Relaxed structures from a DFT study of the midpoint of the slip by 1/6[11-2] on (111) in a random fcc Ag0.917Cu0.083 alloy

They can include metastable forms and reference structures, such as a clean host or a free molecule. Learned potentials proposed many of the starting structures, and made any amorphous part.

The alloy (Ag66Cu6), relaxed in r2SCAN with the slip held at 50% of its length:
72
Lattice="8.6314 -4.9833 0 0 9.9667 0 -0.7193 0.4153 14.1734" pbc="T T T"
Ag 2.134 -1.203 1.186
Ag 3.582 1.226 1.223
Ag 7.917 -1.221 1.333
Ag 5.06 3.728 1.283
Ag 2.138 3.772 1.334
Ag 3.597 6.239 1.313
Ag 6.517 6.166 1.317
Ag 0.665 6.326 1.339
Ag 5.068 -1.251 1.356
Ag 0.702 1.239 1.369
Ag 6.508 1.304 1.401
Cu 7.908 3.7 1.405
Ag 3.587 -0.415 3.639
Ag 6.518 4.488 3.632
Ag 2.147 7.064 3.647
Ag 0.686 9.469 3.618
Ag 5.065 -2.913 3.674
Ag 7.917 -2.903 3.697
Ag 6.516 -0.344 3.736
Ag 2.149 2.085 3.673
Ag 5.023 2.075 3.67
Cu 7.913 2.072 3.678
Ag 0.677 4.648 3.72
Ag 3.599 4.573 3.674
Ag 6.5 -2.035 6.038
Ag 2.143 0.395 5.997
Ag 5.05 0.413 6.044
Cu 7.909 0.446 5.987
Ag 6.515 2.837 5.979
Ag 5.063 5.384 6.004
Ag 7.923 5.38 6.03
Ag 0.676 7.811 5.974
Ag 3.595 7.874 6.012
Ag 3.575 2.913 6.057
Ag 0.72 2.954 6.054
Ag 2.128 5.37 6.062
Ag 7.946 -1.226 8.345
Ag 5.022 -1.243 8.395
Ag 6.515 1.241 8.364
Ag 0.736 1.288 8.378
Ag 3.582 1.284 8.387
Cu 2.156 3.733 8.38
Ag 5.02 3.729 8.356
Ag 7.921 3.711 8.414
Ag 0.7 6.195 8.355
Ag 3.568 6.188 8.358
Ag 6.474 6.225 8.384
Ag 2.148 8.725 8.355
Ag 6.492 -0.383 10.729
Ag 2.151 2.086 10.713
Ag 5.121 2.076 10.732
Cu 7.917 2.067 10.718
Ag 3.578 4.544 10.663
Ag 0.714 4.574 10.687
Ag 2.104 7.057 10.691
Ag 5.004 7.064 10.726
Ag 7.89 -2.914 10.752
Ag 3.574 -0.382 10.761
Ag 6.506 4.525 10.754
Ag 0.712 9.554 10.758
Cu 2.15 0.43 13.009
Ag 7.926 0.43 13.043
Ag 3.596 2.886 13.023
Ag 5.031 5.412 13.043
Ag 0.711 7.875 13.002
Ag 6.463 -2.062 13.088
Ag 3.543 -2.011 13.083
Ag 4.994 0.443 13.125
Ag 0.749 2.849 13.095
Ag 2.171 5.385 13.057
Ag 6.509 2.921 13.151
Ag 7.946 5.358 13.191

The alloy (Ag66Cu6), relaxed in r2SCAN with the slip held at 50% of its length:
72
Lattice="8.6314 -4.9833 0 0 9.9667 0 0 -0.8306 14.1702" pbc="T T T"
Ag 7.22 -4.215 1.229
Ag 2.854 -1.619 1.169
Ag 1.44 0.779 1.202
Ag 4.302 0.825 1.215
Ag 0.01 3.323 1.247
Ag 5.764 3.321 1.207
Cu 8.628 3.341 1.17
Ag 4.305 5.834 1.247
Ag 5.785 -1.663 1.264
Ag 7.249 0.895 1.337
Ag 2.856 3.336 1.27
Ag 1.382 5.902 1.337
Ag 1.389 8.225 3.546
Ag 4.298 -1.664 3.641
Ag 7.254 3.253 3.555
Ag 7.233 -1.571 3.707
Ag 0.014 0.84 3.651
Ag 2.855 0.846 3.652
Ag 5.746 0.834 3.673
Ag 4.326 3.328 3.666
Ag 1.397 3.4 3.724
Ag 2.871 5.797 3.686
Ag 5.785 5.831 3.652
Cu -0.001 5.765 3.758
Ag 7.227 -3.277 6.007
Ag 2.857 -0.86 5.976
Ag 5.773 -0.833 6.034
Cu 8.626 -0.795 5.985
Ag 7.227 1.61 5.97
Ag 1.438 1.697 6.036
Ag 4.286 1.66 6.045
Ag 5.785 4.137 5.976
Ag 1.398 6.579 5.976
Ag 4.325 6.624 6.016
Ag 0.01 9.117 5.983
Ag 2.846 4.116 6.072
Ag 0.039 2.518 8.32
Ag 5.725 2.486 8.341
Ag 7.193 4.98 8.345
Ag 5.751 -2.489 8.382
Ag 1.456 0.033 8.355
Ag 4.298 0.031 8.372
Ag 7.235 0.003 8.351
Cu 2.871 2.481 8.376
Ag 4.286 4.938 8.362
Ag 1.42 4.957 8.358
Ag 0.009 7.455 8.392
Ag 2.873 7.473 8.351
Ag 8.614 -4.151 10.7
Ag 4.295 -1.634 10.749
Ag 7.221 -1.622 10.71
Ag 2.871 0.83 10.706
Ag 5.823 0.83 10.711
Ag 1.436 3.334 10.678
Ag 4.287 3.295 10.675
Ag 7.216 3.286 10.71
Cu 0.012 5.813 10.713
Ag 2.815 5.812 10.712
Ag 5.732 5.813 10.706
Ag 1.441 8.294 10.742
Cu 2.88 -0.819 13.04
Ag 4.294 1.625 13.047
Ag 0.01 4.177 13.047
Ag 5.741 4.15 13.036
Ag 7.194 -3.321 13.061
Ag 5.737 -0.823 13.09
Ag 1.457 1.627 13.054
Ag 7.232 1.654 13.069
Ag 2.864 4.157 13.083
Ag 1.421 6.667 13.064
Ag 4.29 6.687 13.055
Ag 0.038 9.119 13.075

The alloy (Ag66Cu6), relaxed in r2SCAN with the slip held at 50% of its length:
72
Lattice="8.6314 -4.9833 0 0 9.9667 0 0.7193 0.4153 14.1756" pbc="T T T"
Ag 5.771 -1.648 1.224
Ag 8.645 -1.648 1.219
Ag 1.444 0.787 1.204
Ag 4.297 0.834 1.203
Ag 5.773 3.324 1.202
Ag 4.311 5.831 1.218
Ag 7.223 5.772 1.209
Ag 2.842 8.336 1.176
Ag 7.233 0.902 1.266
Ag 2.861 3.346 1.257
Cu 8.633 3.287 1.259
Ag 1.394 5.883 1.272
Ag 7.238 4.086 3.507
Ag 1.387 9.057 3.533
Ag 8.636 -3.324 3.568
Ag 4.302 -0.831 3.561
Ag 7.216 -0.775 3.573
Ag 2.857 1.662 3.589
Ag 5.779 1.667 3.606
Cu 8.652 1.655 3.573
Ag 4.33 4.158 3.593
Ag 2.859 6.645 3.586
Ag 5.775 6.649 3.553
Ag 1.398 4.233 3.663
Ag 7.948 2.835 5.911
Ag 6.488 5.374 5.947
Ag 5.037 -2.102 5.989
Ag 7.949 -2.035 5.98
Ag 0.737 0.398 5.99
Ag 3.611 0.398 6.001
Ag 6.514 0.41 6.021
Ag 2.162 2.934 6.032
Ag 5.007 2.912 6.043
Cu 0.684 5.444 5.951
Ag 3.525 5.362 6.031
Ag 2.133 7.845 6.006
Ag 7.905 -3.738 8.328
Ag 7.957 1.255 8.332
Ag 6.457 3.735 8.322
Ag 0.751 3.762 8.302
Ag 2.137 6.196 8.347
Ag 4.996 6.176 8.33
Ag 3.598 -1.249 8.357
Ag 6.466 -1.245 8.36
Ag 2.178 1.28 8.359
Ag 5.028 1.283 8.372
Cu 3.591 3.725 8.361
Ag 0.725 8.703 8.387
Ag 6.443 -2.908 10.687
Ag 2.16 -0.425 10.744
Ag 5.014 -0.388 10.739
Ag 7.935 -0.378 10.686
Ag 0.7 2.076 10.693
Ag 3.596 2.075 10.704
Ag 6.549 2.081 10.699
Ag 5.01 4.541 10.655
Ag 7.938 4.538 10.703
Ag 2.155 4.571 10.66
Cu 0.731 7.061 10.699
Ag 3.532 7.055 10.7
Ag 7.91 -2.074 13.041
Ag 5 -2.033 13.044
Cu 3.598 0.424 13.042
Ag 2.179 2.866 13.047
Ag 5.02 2.875 13.04
Ag 0.727 5.421 13.01
Ag 6.463 5.398 13.024
Ag 0.761 0.392 13.089
Ag 6.449 0.427 13.065
Ag 7.956 2.91 13.059
Ag 3.586 5.396 13.058
Ag 2.14 7.916 13.06

The alloy (Ag66Cu6), relaxed in r2SCAN with the slip held at 50% of its length:
72
Lattice="8.6314 -4.9833 0 0 9.9667 0 -0.7193 0.4153 14.1735" pbc="T T T"
Ag 2.844 -1.63 1.16
Ag 5.775 -1.649 1.228
Ag 1.442 0.793 1.184
Ag 4.292 0.828 1.184
Ag 7.232 0.893 1.243
Ag 0.011 3.336 1.21
Ag 2.863 3.348 1.235
Ag 5.779 3.327 1.195
Ag 4.314 5.833 1.206
Ag 7.227 5.769 1.214
Ag 1.392 5.887 1.256
Cu -0.007 8.271 1.251
Ag 7.239 4.08 3.525
Cu -0.004 6.645 3.548
Ag 1.396 9.07 3.502
Ag 5.775 -3.328 3.556
Ag 4.313 -0.833 3.561
Ag 7.237 -0.76 3.587
Ag 0.018 1.663 3.569
Ag 2.849 1.668 3.572
Ag 5.764 1.658 3.553
Ag 1.404 4.221 3.629
Ag 4.308 4.16 3.577
Ag 2.867 6.64 3.563
Cu -0.008 5.028 5.817
Ag 1.405 7.42 5.837
Ag 7.201 -2.473 5.878
Ag 2.866 -0.006 5.895
Ag 5.801 -0.014 5.938
Ag 7.254 2.417 5.877
Ag 4.327 2.472 5.902
Ag 5.775 4.951 5.897
Ag 4.309 7.451 5.932
Ag 0.008 9.959 5.929
Ag 1.408 2.569 6.014
Ag 2.82 4.952 6.025
Ag 7.993 -1.229 8.213
Ag 0.726 6.171 8.244
Ag 6.474 -3.734 8.316
Ag 3.567 1.289 8.335
Ag 4.97 3.751 8.324
Ag 2.149 8.708 8.305
Ag 5.038 -1.23 8.35
Ag 0.731 1.254 8.368
Ag 6.496 1.268 8.367
Cu 2.161 3.724 8.403
Ag 7.912 3.699 8.371
Ag 3.571 6.213 8.372
Ag 0.712 4.582 10.62
Ag 7.897 -2.9 10.675
Ag 3.573 -0.394 10.71
Ag 6.507 -0.388 10.668
Ag 2.161 2.073 10.698
Ag 5.099 2.079 10.696
Cu 7.928 2.073 10.679
Ag 3.572 4.547 10.672
Ag 6.5 4.536 10.686
Ag 2.078 7.058 10.674
Ag 5.017 7.063 10.69
Ag 0.72 9.536 10.727
Ag 6.474 -2.076 13.038
Ag 3.56 -2.033 13.027
Cu 2.159 0.424 13.022
Ag 5.009 0.418 13.049
Ag 7.921 0.436 12.989
Ag 0.739 2.873 13.027
Ag 3.583 2.873 13.034
Ag 6.517 2.909 13.045
Ag 2.145 5.401 13.041
Ag 5.03 5.398 13.02
Ag 0.699 7.917 13.045
Ag 7.952 -4.59 13.073

The alloy (Ag66Cu6), relaxed in r2SCAN with the slip held at 50% of its length:
72
Lattice="8.6314 -4.9833 0 0 9.9667 0 0 -0.8306 14.1713" pbc="T T T"
Ag 7.219 -4.198 1.187
Ag 2.85 -1.629 1.16
Ag 5.78 -1.645 1.223
Ag 1.437 0.788 1.168
Ag 4.294 0.831 1.17
Ag 7.237 0.896 1.242
Ag 0.006 3.339 1.194
Ag 2.859 3.346 1.217
Ag 5.776 3.326 1.175
Cu 8.629 3.289 1.239
Ag 4.315 5.829 1.192
Ag 1.395 5.888 1.243
Ag 5.78 -3.325 3.545
Ag 1.398 -0.904 3.5
Ag 0.008 1.663 3.534
Ag 2.857 1.655 3.548
Ag 7.238 4.078 3.499
Ag 4.319 -0.833 3.555
Ag 7.238 -0.75 3.596
Ag 5.756 1.661 3.552
Ag 1.394 4.229 3.6
Ag 4.31 4.153 3.557
Cu 0.002 6.647 3.551
Ag 2.867 6.644 3.554
Ag 4.315 -2.518 5.915
Ag 7.213 -2.446 5.883
Ag 0.012 -0.001 5.881
Ag 2.867 -0.029 5.898
Ag 5.783 0.002 5.944
Cu 8.626 0.04 5.866
Ag 7.24 2.423 5.855
Ag 1.437 2.531 5.904
Ag 4.294 2.488 5.928
Ag 5.777 4.967 5.875
Ag 1.398 7.394 5.867
Ag 2.835 4.956 5.957
Ag 7.193 -4.14 8.232
Cu 2.876 3.311 8.202
Ag 5.759 3.307 8.214
Ag 0.015 3.355 8.169
Ag 0.022 8.328 8.238
Ag 2.865 -1.679 8.263
Ag 5.727 -1.677 8.277
Ag 7.245 0.826 8.29
Ag 1.47 0.906 8.26
Ag 4.298 0.873 8.289
Ag 4.277 5.727 8.269
Ag 1.411 5.762 8.298
Ag 7.235 -1.604 10.644
Ag 4.274 3.311 10.57
Ag 1.448 3.351 10.561
Ag 8.62 -4.162 10.667
Ag 4.297 -1.641 10.722
Ag 2.864 0.783 10.722
Ag 5.805 0.835 10.687
Ag 7.212 3.277 10.656
Cu 0.009 5.826 10.707
Ag 2.828 5.823 10.697
Ag 5.746 5.832 10.662
Ag 1.424 8.269 10.712
Ag 7.19 -3.318 13.015
Cu 2.874 -0.829 13.026
Ag 5.735 -0.822 13.043
Ag 1.449 1.633 13.013
Ag 4.3 1.637 13.009
Ag 7.237 1.663 13.034
Ag 2.868 4.146 13.014
Ag 5.74 4.147 12.978
Ag 0.018 4.172 12.971
Ag 1.422 6.674 13.048
Ag 4.289 6.686 13.032
Ag 0.033 9.112 13.054

The alloy (Ag66Cu6), relaxed in r2SCAN with the slip held at 50% of its length:
72
Lattice="8.6314 -4.9833 0 0 9.9667 0 0.7193 0.4153 14.1726" pbc="T T T"
Ag 5.783 3.316 1.14
Ag 5.781 -1.642 1.22
Ag 8.637 -1.633 1.18
Ag 1.432 0.79 1.165
Ag 4.291 0.834 1.16
Ag 7.235 0.897 1.197
Ag 2.86 3.345 1.205
Cu 8.622 3.287 1.214
Ag 4.319 5.823 1.191
Ag 7.222 5.768 1.183
Ag 1.389 5.886 1.219
Ag 2.855 8.337 1.169
Ag 8.64 -3.316 3.534
Ag 4.314 -0.832 3.543
Ag 2.855 1.657 3.54
Ag 5.759 1.659 3.523
Cu 8.629 1.662 3.522
Ag 4.319 4.148 3.541
Ag 7.235 4.078 3.481
Ag 2.866 6.639 3.54
Ag 5.783 6.646 3.541
Ag 1.39 9.063 3.489
Ag 7.241 -0.747 3.578
Ag 1.398 4.227 3.589
Cu 8.629 0.036 5.843
Ag 7.234 2.427 5.826
Ag 1.395 7.397 5.839
Ag 7.221 -2.438 5.889
Ag 2.858 -0.028 5.88
Ag 5.773 -0.002 5.91
Ag 1.44 2.533 5.915
Ag 4.293 2.484 5.915
Ag 2.852 4.947 5.938
Ag 5.779 4.969 5.864
Ag 8.638 4.979 5.882
Ag 4.317 7.454 5.901
Ag 8.668 -1.64 8.197
Ag 7.237 0.826 8.21
Cu 2.883 3.301 8.249
Ag 5.723 3.313 8.204
Ag 8.632 3.303 8.237
Ag 1.425 5.783 8.221
Ag 4.285 5.772 8.247
Ag 7.189 5.825 8.232
Ag 2.873 8.3 8.246
Ag 5.744 -1.65 8.278
Ag 1.464 0.875 8.258
Ag 4.297 0.858 8.266
Cu 8.634 1.662 10.518
Ag 1.463 4.138 10.523
Ag 4.293 4.135 10.55
Ag 8.622 -3.325 10.604
Ag 7.253 -0.779 10.596
Ag 2.903 1.643 10.643
Ag 5.842 1.666 10.572
Ag 7.189 4.133 10.557
Ag 2.793 6.646 10.609
Ag 5.721 6.664 10.601
Ag 1.389 9.093 10.594
Ag 4.294 -0.792 10.68
Ag 7.954 2.889 12.944
Ag 0.706 5.428 12.897
Ag 7.909 -2.08 13.023
Ag 5.026 -2.046 13.043
Ag 0.769 0.391 13.039
Cu 3.595 0.427 13.048
Ag 6.424 0.414 13.021
Ag 2.158 2.887 13.012
Ag 4.995 2.866 12.98
Ag 3.591 5.405 13.013
Ag 6.48 5.386 12.985
Ag 2.18 7.951 13.055

The alloy (Ag66Cu6), relaxed in r2SCAN with the slip held at 50% of its length:
72
Lattice="8.6314 -4.9833 0 0 9.9667 0 -0.7193 0.4153 14.1726" pbc="T T T"
Ag 6.452 1.207 1.228
Ag 8 -1.251 1.336
Ag 5.061 -1.228 1.265
Ag 3.547 1.289 1.314
Ag 4.951 3.736 1.299
Ag 7.879 3.718 1.307
Ag 0.78 6.178 1.312
Ag 2.148 8.724 1.304
Ag 6.45 -3.72 1.358
Ag 0.716 1.266 1.351
Cu 2.16 3.736 1.39
Ag 3.62 6.243 1.385
Ag 3.621 -0.459 3.65
Ag 6.455 -0.443 3.642
Ag 7.902 2.065 3.63
Cu 5.041 -2.885 3.659
Ag 7.881 -2.897 3.704
Ag 2.159 2.096 3.671
Ag 5.031 2.081 3.662
Ag 0.763 4.572 3.697
Ag 3.583 4.599 3.687
Ag 6.442 4.61 3.661
Ag 2.194 7.038 3.711
Ag 0.716 9.54 3.676
Ag 7.937 -4.554 6.044
Ag 6.451 -2.068 5.993
Ag 2.164 0.42 6.026
Ag 5.015 0.443 6.028
Ag 7.931 0.417 5.998
Ag 6.475 2.928 6.007
Ag 5.01 5.435 5.97
Ag 0.747 7.837 6.019
Ag 3.597 7.849 5.993
Ag 0.76 2.971 6.082
Ag 3.553 2.985 6.069
Cu 2.155 5.363 6.065
Ag 0.768 6.146 8.329
Ag 3.556 6.155 8.319
Ag 6.476 -3.732 8.367
Ag 5.013 -1.242 8.368
Ag 7.916 -1.244 8.385
Ag 6.472 1.248 8.365
Ag 0.762 1.32 8.427
Ag 3.548 1.319 8.419
Cu 2.155 3.737 8.386
Ag 5.024 3.743 8.368
Ag 7.941 3.736 8.367
Ag 2.166 8.714 8.374
Ag 0.749 -0.37 10.725
Ag 3.59 -0.375 10.743
Ag 6.449 -0.419 10.748
Ag 5.013 2.044 10.738
Cu 2.148 2.112 10.693
Ag 7.938 2.057 10.687
Ag 0.761 4.501 10.711
Ag 3.547 4.496 10.689
Ag 6.477 4.559 10.717
Ag 2.163 7.032 10.728
Ag 5.018 7.037 10.703
Ag 7.941 -2.9 10.768
Ag 2.208 0.44 13.042
Cu 5.033 0.403 13.033
Ag 3.619 2.846 13.025
Ag 6.465 2.877 13.038
Ag 7.918 -4.555 13.095
Ag 3.597 -2.056 13.069
Ag 6.434 -2.036 13.1
Ag 7.862 0.417 13.059
Ag 0.761 2.925 13.136
Ag 5.029 5.392 13.067
Ag 0.717 7.894 13.057
Ag 2.145 5.369 13.184

The alloy (Ag66Cu6), relaxed in r2SCAN with the slip held at 50% of its length:
72
Lattice="8.6314 -4.9833 0 0 9.9667 0 0 -0.8306 14.1713" pbc="T T T"
Ag 2.866 -1.652 1.241
Ag 5.741 -1.613 1.186
Ag 7.174 0.81 1.186
Ag 4.301 0.867 1.196
Ag 0.051 3.318 1.221
Cu 2.886 3.31 1.201
Ag 5.705 3.314 1.211
Ag 8.623 3.304 1.246
Ag 7.151 -4.142 1.339
Ag 1.458 0.876 1.252
Ag 1.48 5.757 1.264
Ag 4.325 5.785 1.347
Ag 4.347 -1.736 3.648
Ag 7.176 -1.703 3.619
Ag 5.742 0.848 3.645
Ag 8.604 0.846 3.631
Ag 1.49 3.327 3.618
Ag 4.288 3.374 3.61
Ag 7.154 3.409 3.639
Ag 0.005 0.846 3.695
Ag 2.899 0.809 3.67
Ag 2.892 5.781 3.74
Cu 5.753 5.825 3.706
Ag 1.438 8.293 3.676
Ag 7.171 -3.319 5.98
Ag 2.889 -0.83 6.027
Ag 5.744 -0.802 6.01
Ag 4.276 1.742 6.041
Ag 7.192 1.687 5.994
Cu 2.872 4.113 6.042
Ag 0.029 4.151 5.964
Ag 5.712 4.18 5.951
Ag 1.459 6.599 6.026
Ag 4.314 6.605 6.004
Ag 0.022 9.152 6.034
Ag 1.486 1.73 6.053
Ag 1.484 4.902 8.312
Ag 4.271 4.907 8.308
Ag 5.734 -2.485 8.36
Ag 7.196 0.003 8.353
Ag 1.484 0.075 8.409
Ag 4.275 0.074 8.408
Ag 0.002 2.492 8.356
Cu 2.879 2.489 8.357
Ag 5.744 2.492 8.354
Ag 7.187 4.983 8.351
Ag 0.025 7.478 8.364
Ag 2.885 7.473 8.374
Ag 7.171 -1.661 10.738
Ag 4.315 -1.619 10.74
Ag 0.022 0.827 10.733
Ag 5.727 0.798 10.748
Cu 2.875 0.863 10.669
Ag 4.272 3.249 10.665
Ag 1.483 3.257 10.666
Ag 7.192 3.307 10.716
Ag 0.026 5.798 10.685
Ag 2.883 5.797 10.714
Ag 5.736 5.791 10.691
Ag 1.464 8.351 10.721
Ag 2.911 -0.807 13.026
Ag 8.613 -0.839 13.037
Ag 4.299 1.632 13.032
Ag 7.167 1.62 13.048
Ag 1.483 1.66 13.046
Ag 7.177 -3.298 13.07
Cu 5.751 -0.832 13.054
Ag 2.895 4.134 13.108
Ag 5.746 4.16 13.066
Ag 8.617 4.158 13.101
Ag 1.436 6.64 13.064
Ag 4.326 6.673 13.066

The alloy (Ag66Cu6), relaxed in r2SCAN with the slip held at 50% of its length:
72
Lattice="8.6314 -4.9833 0 0 9.9667 0 0.7193 0.4153 14.1735" pbc="T T T"
Ag 5.757 -1.658 1.21
Ag 4.316 0.846 1.181
Ag 7.169 0.809 1.198
Ag 1.465 0.863 1.221
Ag 0.064 3.319 1.212
Cu 2.893 3.326 1.229
Ag 5.674 3.324 1.233
Ag 8.613 3.319 1.218
Ag 1.472 5.786 1.24
Ag 7.168 5.835 1.236
Ag 2.862 8.298 1.233
Ag 4.309 5.799 1.288
Ag 4.327 -0.838 3.54
Ag 2.877 1.699 3.537
Ag 1.461 4.131 3.541
Ag 7.168 4.169 3.536
Cu 5.758 6.658 3.505
Ag 8.567 -3.335 3.584
Ag 7.164 -0.873 3.573
Ag 8.634 1.646 3.557
Ag 5.745 1.673 3.603
Ag 1.439 9.133 3.592
Ag 4.322 4.211 3.664
Ag 2.958 6.628 3.694
Ag 5.004 -2.154 5.894
Ag 6.416 5.43 5.883
Ag 7.923 -2.057 6.006
Ag 0.74 0.448 6.011
Ag 3.605 0.423 5.979
Ag 6.462 0.422 6.013
Ag 7.905 2.931 5.975
Ag 2.219 2.982 6.031
Ag 0.766 5.412 5.97
Ag 2.166 7.872 6.03
Ag 5.001 2.962 6.071
Cu 3.589 5.354 6.091
Ag 7.904 -3.745 8.331
Ag 6.445 -1.253 8.336
Ag 3.615 -1.247 8.339
Ag 7.909 1.249 8.346
Ag 6.464 3.742 8.345
Ag 2.202 6.159 8.321
Ag 5 6.161 8.279
Ag 2.204 1.319 8.383
Ag 4.992 1.312 8.406
Ag 0.729 3.741 8.355
Cu 3.593 3.737 8.36
Ag 0.74 8.726 8.352
Ag 6.459 -2.933 10.673
Ag 2.192 -0.371 10.694
Ag 5.038 -0.378 10.724
Ag 7.889 -0.413 10.723
Ag 6.441 2.045 10.748
Ag 0.744 2.071 10.713
Cu 3.59 2.111 10.657
Ag 2.198 4.505 10.665
Ag 4.988 4.495 10.652
Ag 7.911 4.549 10.702
Ag 0.74 7.048 10.68
Ag 3.608 7.046 10.698
Ag 7.899 -2.042 13.047
Ag 3.636 0.437 13.008
Ag 2.202 2.905 13.036
Ag 5.015 2.88 13.037
Ag 0.693 5.396 13.033
Ag 6.461 5.396 13.04
Ag 2.159 7.89 13.044
Ag 5.055 -2.043 13.054
Ag 0.715 0.416 13.061
Cu 6.475 0.407 13.059
Ag 7.876 2.864 13.054
Ag 3.606 5.377 13.092

The alloy (Ag66Cu6), relaxed in r2SCAN with the slip held at 50% of its length:
72
Lattice="8.6314 -4.9833 0 0 9.9667 0 -0.7193 0.4153 14.1756" pbc="T T T"
Ag 5.754 -1.659 1.204
Ag 4.318 0.841 1.164
Ag 7.172 0.803 1.169
Ag 1.464 0.86 1.205
Ag 0.076 3.317 1.208
Cu 2.889 3.321 1.208
Ag 5.689 3.327 1.208
Ag 1.462 5.776 1.222
Ag 4.313 5.811 1.248
Ag -0.03 8.306 1.22
Ag 2.858 8.306 1.214
Ag 7.168 -4.126 1.253
Cu 5.749 -3.31 3.546
Ag 4.335 -0.865 3.548
Ag 7.186 -0.867 3.536
Ag 2.883 1.679 3.52
Ag -0.007 6.644 3.547
Ag -0.017 1.664 3.585
Ag 5.756 1.664 3.551
Ag 1.483 4.143 3.575
Ag 4.295 4.186 3.561
Ag 7.154 4.206 3.577
Ag 2.908 6.62 3.605
Ag 1.432 9.136 3.579
Ag 7.165 -2.497 5.865
Ag 2.895 0.017 5.917
Ag 5.769 0.017 5.906
Ag 4.291 2.537 5.901
Ag 7.195 2.517 5.918
Ag 0.04 4.988 5.886
Ag 5.683 5.02 5.876
Ag 1.476 7.433 5.927
Ag 4.32 7.448 5.876
Ag 0.014 0.025 5.96
Ag 1.475 2.564 5.996
Cu 2.842 4.938 5.957
Ag 3.556 6.149 8.244
Ag 6.487 -3.743 8.314
Ag 7.937 -1.252 8.302
Ag 2.163 -1.245 8.339
Ag 5.015 -1.247 8.318
Ag 6.46 1.246 8.347
Cu 2.179 3.744 8.335
Ag 5.017 3.737 8.322
Ag 0.742 6.173 8.335
Ag 0.765 1.313 8.401
Ag 3.545 1.325 8.374
Ag 7.933 3.733 8.355
Cu 2.16 2.112 10.649
Ag 0.76 4.497 10.642
Ag 3.552 4.499 10.635
Ag 7.931 -2.909 10.705
Ag 0.749 -0.374 10.698
Ag 3.601 -0.372 10.704
Ag 6.455 -0.419 10.704
Ag 5 2.046 10.732
Ag 7.929 2.063 10.684
Ag 6.469 4.551 10.689
Ag 2.171 7.046 10.688
Ag 5.019 7.036 10.651
Ag 3.617 -2.035 13.036
Ag 6.459 -2.044 13.043
Ag 2.199 0.439 12.994
Cu 5.036 0.406 13.041
Ag 7.887 0.404 13.018
Ag 0.763 2.903 13.024
Ag 3.578 2.882 13.023
Ag 6.439 2.864 13.039
Ag 5.025 5.401 13.025
Ag 0.718 7.888 13.042
Ag 2.165 5.376 13.073
Ag 7.902 5.399 13.059

The alloy (Ag66Cu6), relaxed in r2SCAN with the slip held at 50% of its length:
72
Lattice="8.6314 -4.9833 0 0 9.9667 0 0 -0.8306 14.1702" pbc="T T T"
Ag 7.164 -4.126 1.233
Ag 2.86 -1.663 1.208
Ag 5.748 -1.66 1.202
Ag 4.318 0.842 1.167
Ag 7.172 0.804 1.159
Ag 1.461 0.867 1.198
Ag 0.069 3.323 1.197
Cu 2.889 3.323 1.195
Ag 5.692 3.324 1.196
Ag 8.609 3.323 1.202
Ag 1.467 5.775 1.198
Ag 4.313 5.802 1.23
Cu 5.748 -3.312 3.533
Ag 7.175 -0.862 3.537
Ag 2.886 1.682 3.516
Ag 8.628 1.658 3.527
Ag 7.164 4.198 3.546
Ag 8.602 -3.316 3.567
Ag 4.333 -0.864 3.554
Ag 1.439 -0.828 3.563
Ag 5.751 1.664 3.557
Ag 1.48 4.15 3.557
Ag 4.297 4.179 3.55
Ag 2.916 6.618 3.588
Ag 5.723 5.02 5.837
Ag 4.315 -2.528 5.872
Ag 7.163 -2.491 5.864
Ag 0.031 0.016 5.932
Ag 2.887 0.019 5.926
Ag 5.734 0.029 5.933
Ag 1.472 2.543 5.939
Ag 7.202 2.512 5.892
Ag 4.275 2.558 5.933
Cu 2.871 4.948 5.924
Ag 0.018 4.986 5.874
Ag 1.473 7.43 5.901
Ag 7.203 -4.159 8.242
Ag 8.623 -1.664 8.235
Ag 5.748 3.339 8.222
Cu 2.876 3.371 8.15
Ag 1.479 5.724 8.201
Ag 4.274 5.736 8.185
Ag 2.891 -1.671 8.257
Ag 5.732 -1.676 8.256
Ag 7.175 0.833 8.268
Ag 0.031 8.288 8.257
Ag 1.499 0.9 8.353
Ag 4.266 0.911 8.362
Ag 4.259 3.235 10.571
Ag 1.495 3.258 10.571
Ag 0.031 5.815 10.644
Ag 5.734 5.8 10.638
Ag 7.18 -1.655 10.693
Ag 4.317 -1.61 10.706
Ag 0.01 0.831 10.701
Cu 2.873 0.812 10.739
Ag 5.731 0.788 10.739
Ag 7.182 3.302 10.662
Ag 2.887 5.814 10.661
Ag 1.466 8.368 10.68
Ag 7.172 -3.286 13.032
Ag 2.915 -0.814 13.003
Cu 5.757 -0.842 13.038
Ag 8.614 -0.838 12.989
Ag 4.299 1.638 13.015
Ag 7.167 1.619 13.023
Ag 1.477 1.668 13.009
Ag 2.887 4.128 13.032
Ag 5.741 4.148 12.995
Ag 8.618 4.155 13.042
Ag 1.44 6.643 13.017
Ag 4.334 6.678 13.024
